Relaxed structures from a DFT study of O2 on S's site in free-standing monolayer 1T-ZrS2

They can include metastable forms and reference structures, such as a clean host or a free molecule. Learned potentials proposed many of the starting structures, and made any amorphous part.

A slab (O2S71Zr36), relaxed in HSE06:
109
Lattice="22.0655 0 0 -11.0328 19.1093 0 0 0 19" pbc="T T F"
S 1.879 0.969 7.761
S 20.114 1.004 7.762
S -0.054 4.357 7.844
S 5.514 1.084 7.936
S 16.494 1.068 7.926
S 18.393 4.236 7.926
S 5.589 7.517 7.939
S 9.197 13.789 7.95
S 7.323 16.947 7.91
S -7.35 16.964 7.926
S 11.018 16.973 7.866
S 9.179 1.064 7.966
S 12.849 1.063 7.972
S 11.03 4.248 7.969
S 14.711 4.246 7.969
S 3.575 4.286 7.987
S 7.334 4.26 7.953
S 1.789 7.39 8.03
S 9.215 7.448 7.971
S 12.891 7.431 7.98
S 16.58 7.411 7.992
S -3.669 10.603 7.996
S 0.004 10.609 7.992
S 3.682 10.612 7.994
S 7.371 10.634 7.991
S 11.046 10.614 7.98
S 14.725 10.606 7.987
S -5.513 13.793 7.98
S -1.842 13.796 7.992
S 1.821 13.797 7.985
S 5.511 13.792 7.97
S 12.874 13.79 7.954
S -3.685 16.988 7.974
S -0.019 16.989 7.982
S 3.653 16.982 7.966
S -1.739 7.361 8.093
Zr 22.017 0.056 9.222
Zr 1.634 3.024 9.22
Zr -1.775 3.101 9.25
Zr 3.779 6.461 9.264
Zr 9.192 15.936 9.334
Zr 12.852 15.939 9.342
Zr -7.37 19.096 9.323
Zr 7.324 19.099 9.287
Zr 7.331 0.014 9.396
Zr 11.017 0.003 9.414
Zr 14.693 0 9.398
Zr 5.453 3.21 9.368
Zr 9.175 3.183 9.384
Zr 12.872 3.183 9.405
Zr 16.569 3.181 9.379
Zr -3.624 6.336 9.41
Zr 7.402 6.371 9.403
Zr 11.057 6.372 9.396
Zr 14.74 6.356 9.414
Zr -5.498 9.537 9.424
Zr -1.821 9.494 9.42
Zr 1.827 9.563 9.421
Zr 5.542 9.602 9.45
Zr 9.215 9.569 9.421
Zr 12.889 9.553 9.418
Zr -7.349 12.739 9.409
Zr -3.67 12.717 9.426
Zr -0.02 12.733 9.44
Zr 3.664 12.749 9.4
Zr 11.042 12.749 9.399
Zr 7.364 12.759 9.41
Zr -5.523 15.914 9.4
Zr -1.856 15.927 9.417
Zr 1.822 15.924 9.407
Zr 5.5 15.924 9.388
Zr 0.125 6.25 9.663
O -0.059 2.046 9.898
O 1.287 4.625 10.532
S 3.535 2.139 10.721
S 18.455 2.092 10.743
S -9.279 18.112 10.721
S 9.221 18.105 10.719
S 7.305 2.148 10.808
S 11.011 2.135 10.831
S 14.719 2.121 10.825
S -1.852 5.142 10.844
S 5.525 5.324 10.782
S 9.198 5.306 10.831
S 12.876 5.303 10.839
S 16.563 5.273 10.837
S 3.707 8.505 10.845
S 7.376 8.495 10.847
S 11.046 8.489 10.846
S 9.206 11.697 10.844
S 12.872 11.687 10.841
S -7.389 14.886 10.814
S -3.697 14.869 10.845
S 3.672 14.869 10.836
S 7.371 14.896 10.812
S 11.024 14.898 10.795
S -5.564 18.07 10.803
S -1.868 18.062 10.838
S 1.825 18.052 10.839
S 5.528 18.057 10.795
S -3.67 8.456 10.857
S 0.002 8.546 10.895
S 14.72 8.48 10.85
S -5.522 11.672 10.85
S -1.846 11.673 10.858
S 1.844 11.682 10.854
S 5.522 11.711 10.856
S -0.011 14.87 10.851
S 2.108 5.914 11.239

A slab (O2S71Zr36, charge +1, net moment 1 μB), relaxed in HSE06:
109
Lattice="22.0655 0 0 -11.0328 19.1093 0 0 0 19" pbc="T T F"
S 1.869 0.95 7.829
S 20.12 1.005 7.828
S 1.794 7.393 7.846
S 5.687 7.487 7.769
S 5.51 1.002 7.932
S 0.039 4.254 7.888
S -1.986 7.476 7.898
S 9.356 7.487 7.928
S 3.675 10.647 7.86
S 7.459 10.658 7.93
S 5.52 13.823 7.931
S 7.329 16.966 7.95
S 11.022 16.962 7.921
S 12.832 1.071 8.045
S 16.491 1.062 7.992
S 3.54 4.18 7.959
S 18.379 4.226 8.002
S -0.062 10.612 7.971
S 12.888 13.749 8.014
S -1.877 13.791 8.02
S 1.807 13.823 7.957
S 9.235 13.797 7.967
S -7.348 16.866 7.953
S -3.691 16.974 8.035
S -0.034 17.003 8.032
S 3.644 17.003 8.003
S 9.153 1.079 8.051
S 14.688 4.248 8.079
S 7.234 4.275 8.09
S 11.011 4.254 8.095
S 12.887 7.424 8.108
S 16.533 7.414 8.086
S -3.697 10.582 8.084
S 11.088 10.598 8.057
S 14.725 10.578 8.112
S -5.518 13.746 8.052
Zr 3.803 6.486 8.96
Zr -0.235 6.442 9.108
Zr 7.598 6.522 9.202
Zr 22.01 0.021 9.283
Zr 5.379 3.025 9.33
Zr -1.773 3.079 9.318
Zr 1.848 9.588 9.299
Zr 5.563 9.643 9.264
Zr 3.675 12.769 9.338
Zr -7.397 18.993 9.312
Zr 1.679 2.952 9.387
Zr 16.549 3.143 9.438
Zr 0.003 12.752 9.397
Zr 7.362 12.784 9.363
Zr 1.82 15.94 9.432
Zr 5.497 15.936 9.406
Zr 9.185 15.93 9.373
Zr 12.843 15.894 9.406
Zr 7.323 19.088 9.36
Zr 11.001 0.008 9.483
Zr 9.136 3.184 9.488
Zr 12.85 3.159 9.498
Zr 14.707 6.347 9.534
Zr 18.308 6.304 9.496
Zr -1.864 9.61 9.509
Zr 9.252 9.652 9.488
Zr -3.697 12.74 9.498
Zr 14.71 12.718 9.521
Zr 11.053 12.76 9.461
Zr -5.525 15.888 9.469
Zr -1.847 15.911 9.458
Zr -3.687 19.064 9.491
Zr 3.648 19.103 9.475
Zr 11.114 6.351 9.563
Zr 16.547 9.539 9.569
Zr 12.892 9.555 9.566
O -0.051 2.037 9.994
S 3.747 8.481 10.608
S -1.717 5.255 10.745
S 0.066 8.355 10.723
S 7.321 8.465 10.748
S 3.595 1.963 10.78
S 18.479 2.106 10.81
O 1.886 4.453 10.789
S 1.867 11.627 10.784
S 5.515 11.665 10.763
S 3.673 14.832 10.826
S 7.356 14.871 10.819
S -9.275 18.073 10.771
S 9.217 18.087 10.782
S 10.971 2.136 10.923
S 14.719 2.112 10.907
S 7.223 2.153 10.858
S 16.574 5.25 10.944
S 9.092 5.379 10.859
S -3.633 8.439 10.926
S 11.009 8.51 10.948
S -1.797 11.668 10.911
S 9.163 11.714 10.891
S 0.001 14.838 10.867
S -7.394 14.879 10.892
S -3.682 14.853 10.913
S 11.005 14.89 10.855
S -5.578 18.027 10.854
S -1.873 18.04 10.921
S 1.814 18.034 10.901
S 5.527 18.039 10.856
S 4.914 5.187 10.996
S 12.871 5.284 10.994
S 14.718 8.468 10.988
S -5.508 11.676 10.969
S 12.853 11.699 10.954
S 2.865 5.608 11.231

A slab (O2S71Zr36, charge -1, net moment 1 μB), relaxed in HSE06:
109
Lattice="22.0655 0 0 -11.0328 19.1093 0 0 0 19" pbc="T T F"
S 20.156 1.021 7.334
S 12.847 1.047 7.427
S 16.511 1.051 7.384
S 11.017 4.233 7.432
S 14.705 4.242 7.392
S 18.42 4.236 7.423
S 9.174 7.42 7.433
S 12.874 7.431 7.395
S 16.582 7.425 7.423
S 7.335 10.61 7.433
S 11.033 10.619 7.396
S 14.728 10.626 7.416
S 5.491 13.787 7.428
S 9.187 13.798 7.393
S 12.883 13.833 7.423
S 3.652 16.971 7.428
S 7.326 16.958 7.385
S 11.04 17.019 7.423
S 9.17 1.049 7.494
S 7.329 4.229 7.528
S -1.782 7.421 7.53
S 5.487 7.418 7.529
S -3.653 10.617 7.463
S 0.018 10.607 7.512
S 3.655 10.601 7.497
S -5.503 13.821 7.462
S -1.829 13.806 7.478
S 1.827 13.79 7.47
S -7.336 17.039 7.529
S -3.677 17.005 7.51
S -0.015 16.98 7.469
S 5.512 1.069 7.582
S 1.843 7.424 7.584
S 1.91 1.182 7.744
S 0.14 4.248 7.745
S 3.611 4.209 7.776
Zr 12.873 3.181 8.843
Zr 16.581 3.179 8.807
Zr 11.033 6.364 8.837
Zr 14.726 6.36 8.819
Zr 9.19 9.557 8.838
Zr 12.877 9.557 8.825
Zr 7.352 12.742 8.844
Zr 11.032 12.757 8.82
Zr 9.205 15.955 8.808
Zr 7.35 19.106 8.798
Zr 11.021 0.002 8.902
Zr 14.704 -0.001 8.854
Zr -0.029 0.127 8.896
Zr -1.743 3.096 8.897
Zr 9.17 3.18 8.917
Zr -3.644 6.329 8.876
Zr 7.343 6.363 8.921
Zr -5.501 9.547 8.858
Zr -1.822 9.528 8.936
Zr 5.501 9.536 8.918
Zr -3.678 12.739 8.894
Zr -0.005 12.728 8.93
Zr 3.674 12.729 8.904
Zr -7.354 12.757 8.859
Zr -1.851 15.926 8.928
Zr 1.831 15.92 8.89
Zr 5.513 15.919 8.855
Zr -9.212 15.974 8.876
Zr -5.531 15.953 8.935
Zr 7.333 0.014 8.993
Zr 5.453 3.194 9.038
Zr 3.653 6.31 9.04
Zr 1.84 9.528 8.996
Zr 3.639 0.055 9.065
Zr 0.028 6.309 9.066
O -0.323 1.936 9.705
Zr 1.629 3.063 9.985
S 11.069 2.129 10.319
S 14.716 2.126 10.267
S 18.353 2.083 10.27
S 9.236 5.326 10.325
S 12.884 5.313 10.268
S 16.528 5.283 10.272
S -3.708 8.472 10.321
S 7.393 8.52 10.326
S 11.045 8.499 10.266
S 14.7 8.482 10.266
S -5.536 11.666 10.303
S 5.54 11.706 10.32
S 9.204 11.686 10.269
S 12.857 11.674 10.266
S -7.388 14.847 10.321
S -3.675 14.84 10.349
S 0.008 14.868 10.347
S 3.684 14.872 10.316
S 7.36 14.866 10.267
S 11.001 14.857 10.273
S 1.85 18.049 10.315
S 5.505 18.041 10.27
S 9.142 18.037 10.27
S 7.443 2.116 10.417
S -1.904 5.229 10.378
S 5.587 5.348 10.448
S -0.03 8.569 10.429
S 3.716 8.572 10.419
S -1.857 11.691 10.35
S 1.845 11.718 10.372
S -9.294 18.031 10.379
S -5.464 17.983 10.427
S -1.801 18.033 10.37
S 3.957 1.968 10.636
S 1.845 5.626 10.637
O 1.253 2.845 11.666

A slab (O2S71Zr36, net moment 2 μB), relaxed in HSE06:
109
Lattice="22.0655 0 0 -11.0328 19.1093 0 0 0 19" pbc="T T F"
S 20.165 1.026 7.345
S 12.849 1.047 7.402
S 16.517 1.052 7.372
S 11.015 4.231 7.41
S 14.709 4.239 7.374
S 18.431 4.23 7.425
S 9.166 7.415 7.415
S 12.871 7.427 7.373
S 16.585 7.421 7.406
S -3.654 10.616 7.439
S 7.333 10.608 7.409
S 11.029 10.617 7.372
S 14.726 10.625 7.392
S -5.505 13.822 7.439
S -1.833 13.805 7.449
S 1.826 13.791 7.439
S 5.492 13.789 7.401
S 9.186 13.803 7.373
S 12.881 13.837 7.404
S -0.016 16.98 7.44
S 3.654 16.973 7.403
S 7.33 16.964 7.371
S 11.04 17.032 7.423
S 9.167 1.049 7.47
S 7.314 4.223 7.521
S -1.777 7.413 7.523
S 5.476 7.407 7.521
S 0.015 10.604 7.485
S 3.653 10.599 7.469
S -7.34 17.049 7.523
S -3.681 17.006 7.485
S 5.501 1.073 7.581
S 1.841 7.412 7.581
S 1.91 1.187 7.762
S 0.144 4.245 7.762
S 3.601 4.202 7.793
Zr 14.706 0 8.833
Zr 12.874 3.182 8.821
Zr 16.581 3.181 8.797
Zr 11.033 6.365 8.816
Zr 14.725 6.361 8.797
Zr -5.505 9.546 8.836
Zr 9.19 9.557 8.815
Zr 12.877 9.558 8.8
Zr 7.354 12.743 8.819
Zr -7.357 12.754 8.835
Zr 11.033 12.757 8.796
Zr 5.514 15.92 8.832
Zr 9.207 15.954 8.795
Zr 7.349 19.106 8.792
Zr 11.024 0.002 8.874
Zr -0.032 0.127 8.922
Zr -1.744 3.095 8.922
Zr 9.172 3.182 8.892
Zr -3.647 6.33 8.868
Zr 7.343 6.363 8.909
Zr -1.827 9.53 8.913
Zr 5.503 9.537 8.891
Zr -3.681 12.738 8.869
Zr -0.004 12.73 8.896
Zr 3.675 12.731 8.872
Zr -5.532 15.947 8.913
Zr -1.85 15.926 8.896
Zr 1.833 15.921 8.861
Zr -9.213 15.971 8.867
Zr 7.336 0.012 8.969
Zr 1.84 9.533 8.968
Zr 3.644 0.049 9.08
Zr 5.455 3.189 9.055
Zr 0.026 6.316 9.08
Zr 3.651 6.314 9.054
O -0.323 1.937 9.721
Zr 1.643 3.072 9.975
S 14.712 2.124 10.25
S 12.883 5.312 10.247
S 11.044 8.5 10.244
S 14.699 8.483 10.244
S 9.203 11.686 10.246
S 12.857 11.673 10.243
S 7.357 14.863 10.248
S 11.07 2.126 10.295
S 18.344 2.08 10.271
S 9.238 5.324 10.307
S 16.524 5.286 10.26
S -3.709 8.48 10.303
S 7.391 8.524 10.306
S -5.534 11.668 10.279
S -1.853 11.696 10.325
S 1.846 11.723 10.344
S 5.537 11.709 10.294
S -7.382 14.842 10.303
S -3.669 14.841 10.326
S 0.009 14.868 10.318
S 3.682 14.871 10.29
S 11 14.852 10.259
S -1.796 18.031 10.345
S 1.849 18.047 10.29
S 5.5 18.038 10.255
S 9.135 18.03 10.271
S 7.455 2.109 10.404
S -1.911 5.241 10.382
S 5.593 5.352 10.45
S -0.028 8.587 10.416
S 3.716 8.587 10.403
S -9.289 18.018 10.382
S -5.45 17.976 10.416
S 3.968 1.961 10.649
S 1.844 5.642 10.649
O 1.269 2.861 11.655

A slab (O2S71Zr36, charge -2), relaxed in HSE06:
109
Lattice="22.0655 0 0 -11.0328 19.1093 0 0 0 19" pbc="T T F"
S 20.145 1.015 7.331
S 12.851 1.048 7.438
S 16.512 1.05 7.403
S 11.023 4.233 7.44
S 14.706 4.238 7.405
S 18.41 4.232 7.422
S 9.178 7.422 7.437
S 12.872 7.428 7.402
S 16.575 7.422 7.422
S 7.339 10.614 7.44
S 11.03 10.618 7.402
S 14.723 10.623 7.414
S 5.494 13.79 7.438
S 9.184 13.801 7.405
S 12.877 13.828 7.421
S 3.656 16.974 7.44
S 7.326 16.96 7.402
S 11.031 17.012 7.421
S 9.176 1.051 7.492
S 7.343 4.234 7.514
S -1.795 7.423 7.513
S 5.499 7.427 7.514
S -3.657 10.617 7.455
S 0.015 10.609 7.5
S 3.66 10.606 7.492
S -5.505 13.818 7.455
S -1.831 13.806 7.472
S 1.829 13.792 7.47
S -7.34 17.028 7.512
S -3.676 17.002 7.5
S -0.013 16.982 7.47
S 5.515 1.063 7.554
S 1.839 7.43 7.554
S 1.899 1.178 7.718
S 0.131 4.24 7.718
S 3.622 4.215 7.723
Zr 16.58 3.179 8.826
Zr 11.032 6.363 8.847
Zr 14.725 6.36 8.827
Zr 9.188 9.557 8.846
Zr 12.875 9.557 8.829
Zr 11.032 12.757 8.826
Zr 9.204 15.955 8.825
Zr 7.349 19.106 8.821
Zr 11.02 0.003 8.906
Zr 14.704 0 8.871
Zr -0.029 0.127 8.88
Zr -1.744 3.097 8.88
Zr 9.166 3.179 8.92
Zr 12.87 3.181 8.858
Zr -3.643 6.329 8.871
Zr 7.341 6.362 8.917
Zr -5.502 9.546 8.853
Zr -1.821 9.527 8.925
Zr 5.498 9.533 8.919
Zr -3.679 12.739 8.887
Zr -0.005 12.726 8.921
Zr 3.674 12.727 8.906
Zr 7.352 12.741 8.857
Zr -7.355 12.757 8.853
Zr -1.853 15.927 8.921
Zr 1.831 15.92 8.893
Zr 5.513 15.919 8.87
Zr -9.213 15.975 8.871
Zr -5.532 15.954 8.925
Zr 7.33 0.016 8.979
Zr 3.634 0.057 9.027
Zr 5.446 3.198 8.993
Zr 0.028 6.304 9.027
Zr 3.654 6.303 8.993
Zr 1.84 9.525 8.979
O -0.321 1.938 9.694
Zr 1.621 3.059 9.984
S 11.066 2.128 10.325
S 14.718 2.127 10.282
S 18.366 2.09 10.28
S 9.231 5.327 10.328
S 12.884 5.316 10.278
S 16.533 5.29 10.279
S -3.705 8.474 10.314
S 7.39 8.516 10.327
S 11.046 8.501 10.273
S 14.704 8.486 10.268
S -5.534 11.668 10.298
S -1.856 11.69 10.342
S 5.537 11.705 10.325
S 9.207 11.686 10.278
S 12.862 11.676 10.268
S -7.385 14.849 10.313
S -3.676 14.842 10.342
S 0.005 14.866 10.343
S 3.68 14.87 10.322
S 7.362 14.867 10.281
S 11.01 14.858 10.278
S 1.846 18.046 10.323
S 5.506 18.042 10.286
S 9.154 18.045 10.279
S 7.43 2.118 10.4
S -1.893 5.234 10.363
S 5.573 5.341 10.423
S -0.027 8.561 10.409
S 3.711 8.561 10.4
S 1.842 11.712 10.364
S -9.285 18.038 10.362
S -5.471 17.99 10.409
S -1.808 18.034 10.364
S 3.952 1.974 10.602
S 1.847 5.621 10.602
O 1.25 2.847 11.669

A slab (O2S71Zr36, charge +2), relaxed in r2SCAN+rVV10:
109
Lattice="22.0701 0 0 -11.035 19.1132 0 0 0 19" pbc="T T F"
S 1.869 0.937 7.83
S 20.118 0.999 7.848
S 5.696 7.497 7.776
S 3.564 4.193 7.92
S -0.015 4.262 7.867
S 1.781 7.404 7.891
S 3.665 10.654 7.892
S 5.514 0.99 7.984
S 16.482 1.07 8.039
S -1.942 7.45 8.035
S 9.37 7.489 8.001
S 7.488 10.662 7.964
S 1.791 13.821 8.019
S 5.521 13.826 7.966
S 9.257 13.795 8.012
S -7.342 16.87 8.018
S 3.634 17.008 8.049
S 7.332 16.962 7.977
S 11.036 16.956 7.956
S 9.146 1.076 8.122
S 12.825 1.076 8.114
S 18.369 4.245 8.062
S 7.244 4.275 8.115
S -0.074 10.603 8.061
S 11.11 10.594 8.135
S 12.91 13.742 8.099
S -1.885 13.786 8.12
S -3.697 16.978 8.12
S -0.049 17.004 8.101
S 11.012 4.268 8.167
S 14.687 4.264 8.155
S 12.896 7.426 8.21
S 16.555 7.417 8.206
S -3.682 10.567 8.206
S 14.744 10.574 8.223
S -5.512 13.741 8.158
Zr 3.806 6.487 8.953
Zr -0.169 6.387 9.231
Zr 7.584 6.52 9.241
Zr 22.014 0.021 9.309
Zr 1.661 2.973 9.327
Zr 5.37 3.045 9.338
Zr 20.286 3.072 9.347
Zr 5.564 9.647 9.277
Zr 1.86 9.581 9.366
Zr 3.678 12.769 9.38
Zr 7.363 12.786 9.395
Zr 5.499 15.936 9.445
Zr 9.188 15.934 9.412
Zr -7.408 19.015 9.36
Zr 7.329 19.088 9.382
Zr 16.554 3.14 9.503
Zr 9.135 3.182 9.549
Zr 0.007 12.741 9.486
Zr 11.058 12.767 9.531
Zr 1.818 15.935 9.496
Zr 12.848 15.908 9.467
Zr 3.651 19.1 9.53
Zr 11 0.003 9.552
Zr 12.853 3.155 9.571
Zr 14.727 6.349 9.637
Zr 18.349 6.292 9.608
Zr -1.836 9.578 9.64
Zr 9.251 9.654 9.555
Zr -3.686 12.731 9.612
Zr 14.72 12.722 9.628
Zr -5.527 15.893 9.562
Zr -1.85 15.908 9.551
Zr -3.7 19.074 9.576
Zr 11.111 6.352 9.66
Zr -5.503 9.534 9.693
Zr 12.901 9.557 9.671
O -0.044 2.042 10.007
S 3.779 8.494 10.647
O 1.777 4.586 10.662
S 3.54 2.024 10.789
S -1.697 5.199 10.837
S 0.116 8.337 10.831
S 7.307 8.461 10.792
S 5.524 11.665 10.796
S -9.287 18.095 10.821
S 9.22 18.094 10.816
S 18.487 2.087 10.857
S 7.196 2.176 10.913
S 9.066 5.381 10.922
S 1.889 11.629 10.85
S 9.155 11.722 10.944
S 3.682 14.83 10.879
S 7.357 14.873 10.862
S 11.002 14.901 10.919
S 5.535 18.038 10.894
S -5.603 18.054 10.929
S 10.964 2.134 10.996
S 14.721 2.1 10.977
S 4.888 5.192 11
S 16.585 5.23 11.037
S 10.996 8.508 11.041
S -1.78 11.664 11.021
S 12.847 11.706 11.049
S 0.01 14.84 10.953
S -7.405 14.894 10.984
S -3.683 14.862 11.017
S 1.816 18.036 10.963
S -1.878 18.052 10.998
S 12.87 5.271 11.074
S -3.618 8.419 11.055
S 14.722 8.458 11.105
S -5.506 11.678 11.083
S 2.825 5.656 11.224

A slab (O2S71Zr36, charge +2), relaxed in rev-vdW-DF2:
109
Lattice="21.9866 0 0 -10.9933 19.041 0 0 0 19" pbc="T T F"
S 5.687 7.486 7.767
S 1.86 0.929 7.869
S 20.043 0.992 7.879
S -0.025 4.241 7.891
S 3.541 4.176 7.937
S 1.762 7.386 7.902
S 3.646 10.621 7.903
S 5.491 0.974 8.017
S 9.341 7.466 8.032
S 7.475 10.63 7.983
S 9.234 13.744 8.049
S 1.773 13.77 8.044
S 5.501 13.777 7.985
S 7.307 16.894 8.003
S 11 16.888 8
S 9.103 1.063 8.147
S 12.772 1.072 8.135
S 16.415 1.069 8.061
S 18.294 4.236 8.092
S 7.22 4.255 8.118
S -1.935 7.423 8.085
S -0.091 10.565 8.096
S -7.314 16.8 8.072
S -0.059 16.936 8.131
S 3.616 16.945 8.07
S 10.972 4.26 8.189
S 14.628 4.258 8.184
S 11.076 10.556 8.18
S -5.493 13.687 8.219
S -1.89 13.733 8.167
S 12.867 13.688 8.155
S -3.691 16.911 8.169
S 12.846 7.407 8.254
S 16.49 7.397 8.254
S -3.669 10.525 8.265
S 14.691 10.538 8.282
Zr 3.799 6.474 8.946
Zr -0.157 6.352 9.283
Zr 7.548 6.495 9.27
Zr 5.546 9.615 9.289
Zr 21.928 0.015 9.367
Zr 1.65 2.966 9.371
Zr 5.354 3.039 9.362
Zr 20.197 3.063 9.391
Zr 1.853 9.55 9.391
Zr 3.664 12.726 9.408
Zr 7.333 12.739 9.43
Zr -7.383 18.949 9.413
Zr 7.298 19.017 9.414
Zr 16.485 3.129 9.54
Zr 0.007 12.692 9.534
Zr 12.799 15.849 9.534
Zr 1.808 15.876 9.531
Zr 5.475 15.879 9.48
Zr 9.15 15.872 9.461
Zr 10.956 0.005 9.588
Zr 12.801 3.144 9.604
Zr 9.1 3.17 9.569
Zr 9.215 9.619 9.602
Zr 11.016 12.721 9.593
Zr -5.508 15.835 9.634
Zr -1.845 15.847 9.608
Zr -3.689 19.002 9.635
Zr 3.633 19.028 9.566
Zr 11.065 6.33 9.71
Zr 14.67 6.326 9.692
Zr 18.28 6.268 9.663
Zr -1.826 9.538 9.709
Zr 12.85 9.521 9.737
Zr -3.673 12.682 9.684
Zr 14.664 12.673 9.707
Zr -5.482 9.498 9.766
O -0.051 2.036 10.067
O 1.741 4.603 10.689
S 3.772 8.465 10.676
S 3.529 2.034 10.841
S 7.265 8.428 10.83
S 5.499 11.619 10.835
S 18.407 2.077 10.907
S -1.694 5.174 10.896
S 0.136 8.3 10.887
S 1.889 11.583 10.897
S 3.667 14.773 10.924
S 7.321 14.817 10.915
S -9.256 18.031 10.892
S 5.511 17.97 10.941
S 9.174 18.025 10.875
S 10.916 2.128 11.039
S 14.66 2.091 11.025
S 7.165 2.184 10.957
S 4.903 5.198 11.008
S 9.017 5.359 10.964
S 9.108 11.679 11.004
S 0.015 14.786 11.013
S 10.951 14.847 10.992
S -5.586 17.997 11.002
S 1.807 17.969 11.011
S 12.815 5.244 11.131
S 16.519 5.203 11.098
S -3.601 8.381 11.131
S 10.944 8.474 11.106
S -1.763 11.621 11.095
S 12.791 11.662 11.13
S -7.381 14.843 11.069
S -3.665 14.809 11.097
S -1.868 17.99 11.06
S 2.813 5.689 11.233
S 14.662 8.419 11.181
S -5.484 11.633 11.17

A slab (O2S71Zr36, charge +1, net moment 1 μB), relaxed in rev-vdW-DF2:
109
Lattice="21.9866 0 0 -10.9933 19.041 0 0 0 19" pbc="T T F"
S 1.931 1.015 7.756
S 20.121 0.978 7.761
S 11.007 16.921 7.84
S 5.545 1.067 7.887
S 9.179 1.055 7.92
S 12.841 1.054 7.914
S 16.495 1.074 7.898
S 3.645 4.222 7.913
S 7.32 4.23 7.923
S 10.992 4.231 7.911
S 14.679 4.239 7.901
S 18.434 4.248 7.95
S 0.045 4.345 7.859
S 9.138 7.406 7.928
S 12.803 7.422 7.914
S 16.417 7.495 7.886
S 7.309 10.567 7.941
S 10.978 10.577 7.929
S 14.647 10.594 7.944
S -5.491 13.744 7.926
S -1.812 13.746 7.94
S 1.834 13.745 7.946
S 5.495 13.746 7.934
S 9.157 13.743 7.909
S 12.823 13.739 7.904
S -7.298 16.888 7.871
S -3.644 16.92 7.92
S 0.018 16.924 7.931
S 3.673 16.925 7.929
S 7.326 16.907 7.891
S -1.761 7.363 7.995
S 5.458 7.382 7.958
S -3.665 10.571 7.953
S -0.001 10.572 7.953
S 3.657 10.565 7.954
S 1.733 7.328 8.068
Zr 0.045 0.048 9.245
Zr 18.223 6.425 9.209
Zr -1.638 3.017 9.268
Zr 1.773 3.097 9.286
Zr 12.843 3.169 9.346
Zr 16.549 3.196 9.349
Zr -9.157 15.876 9.315
Zr 9.18 15.879 9.325
Zr -7.305 19.031 9.268
Zr 7.343 19.028 9.313
Zr 7.343 -0.001 9.373
Zr 11.007 0.002 9.381
Zr 14.682 0.013 9.374
Zr 5.479 3.169 9.367
Zr 9.162 3.171 9.369
Zr 3.615 6.318 9.415
Zr 7.302 6.333 9.387
Zr 10.97 6.348 9.358
Zr 14.611 6.344 9.365
Zr -1.82 9.534 9.401
Zr 1.817 9.462 9.398
Zr 5.483 9.504 9.407
Zr 9.147 9.518 9.389
Zr 12.807 9.534 9.386
Zr -5.52 9.559 9.431
Zr -7.335 12.71 9.383
Zr -3.652 12.703 9.374
Zr 0.022 12.69 9.422
Zr 3.658 12.672 9.398
Zr 7.325 12.694 9.383
Zr 10.987 12.703 9.371
Zr -5.482 15.867 9.371
Zr -1.817 15.867 9.377
Zr 1.851 15.871 9.39
Zr 5.503 15.857 9.379
Zr -0.127 6.235 9.678
O 0.059 2.036 9.959
O -1.305 4.626 10.584
S 18.438 2.128 10.747
S -9.176 18.023 10.734
S 9.238 18.033 10.742
S 3.615 2.081 10.764
S 7.328 2.113 10.82
S 11.013 2.127 10.816
S 14.696 2.14 10.802
S 5.497 5.256 10.845
S 9.163 5.282 10.826
S 12.821 5.285 10.814
S 16.481 5.309 10.767
S 7.326 8.449 10.846
S -3.69 8.468 10.844
S 10.984 8.455 10.832
S 14.634 8.459 10.836
S 5.505 11.633 10.847
S 9.164 11.642 10.833
S 12.815 11.65 10.834
S -7.342 14.836 10.81
S -3.655 14.816 10.832
S 0.011 14.82 10.847
S 3.683 14.816 10.84
S 7.363 14.827 10.813
S 11.005 14.838 10.795
S -5.505 17.992 10.795
S -1.817 17.988 10.83
S 1.856 17.996 10.831
S 5.538 18.002 10.806
S 1.852 5.14 10.878
S 3.66 8.436 10.866
S 0.004 8.534 10.906
S -1.838 11.643 10.854
S 1.845 11.637 10.857
S -5.5 11.668 10.851
S -2.158 5.971 11.244
